Relaxed point defects in CuAlCdTe3 (C2221)

Each is one defect in a periodic cell, named by the atoms that it adds and removes. Nearby atoms may have rearranged, and its site needn't be the most stable one. Unless it was free, the lattice is the bulk crystal's, which may come from another functional.

One Te vacancy (Al12Cd12Cu12Te35), relaxed in r2SCAN+rVV10:
71
Lattice="0 0 -12.2833 9.3236 9.2311 0 18.6471 0 -12.2833" pbc="T T T"
Al 20.096 3.086 -21.554
Cd 23.273 6.145 -21.603
Cu 26.775 8.849 -21.193
Te 18.616 1.506 -20.008
Te 21.502 4.672 -19.992
Te 24.963 7.667 -19.933
Cd 13.856 0.102 -18.472
Al 17.107 3.08 -18.483
Cu 20.064 6.172 -18.439
Te 15.713 7.593 -16.995
Te 15.721 1.5 -16.9
Te 9.392 1.6 -16.943
Te 12.209 4.578 -16.945
Te 18.587 4.667 -16.935
Te 21.534 7.677 -16.918
Cu 7.91 3.07 -15.407
Cd 13.976 3.087 -15.364
Cu 17.175 6.184 -15.391
Al 10.831 0.031 -15.329
Al 20.013 3.099 -15.327
Cd 23.347 6.301 -15.273
Cu 26.467 9.229 -15.314
Te 6.424 1.558 -13.907
Te 12.167 7.783 -13.86
Te 9.31 4.585 -13.84
Te 15.682 4.719 -13.837
Te 21.511 4.681 -13.84
Te 18.623 7.666 -13.848
Te 18.504 1.535 -13.737
Te 12.276 1.573 -13.742
Te 24.999 7.908 -13.636
Cd 4.625 3.071 -12.364
Al 7.834 0.017 -12.295
Cu 1.406 0.052 -12.311
Cu 10.785 3.123 -12.288
Al 7.828 6.169 -12.302
Cd 13.844 6.201 -12.278
Cu 20.099 6.21 -12.3
Al 16.925 3.089 -12.197
Cd 14.281 0.518 -11.876
Te 21.623 7.786 -10.867
Te 2.903 1.505 -10.786
Te 9.313 1.601 -10.77
Te 6.413 4.555 -10.776
Te 18.594 4.663 -10.791
Te 9.367 7.704 -10.777
Te 15.727 7.661 -10.756
Te 12.314 4.49 -10.711
Cd 14.564 2.622 -9.931
Cd 4.707 0.027 -9.202
Al 10.834 0.025 -9.245
Cu 7.861 3.068 -9.22
Al 10.851 6.099 -9.229
Cu 17.185 6.144 -9.213
Te 12.393 1.696 -7.934
Te 15.676 4.473 -7.923
Te 9.319 4.561 -7.692
Te 12.206 7.745 -7.682
Te 18.648 7.666 -7.718
Te 6.399 1.627 -7.639
Cu 10.862 3.032 -6.272
Cd 13.955 6.034 -6.319
Al 7.868 0.009 -6.158
Cu 10.716 9.225 -6.16
Cd 4.566 3.128 -6.093
Al 7.828 6.128 -6.136
Te 2.805 1.514 -4.602
Te 9.259 7.758 -4.605
Te 6.381 4.619 -4.531
Cd 14.006 9.2 -3.162
Al 10.77 6.163 -3.115
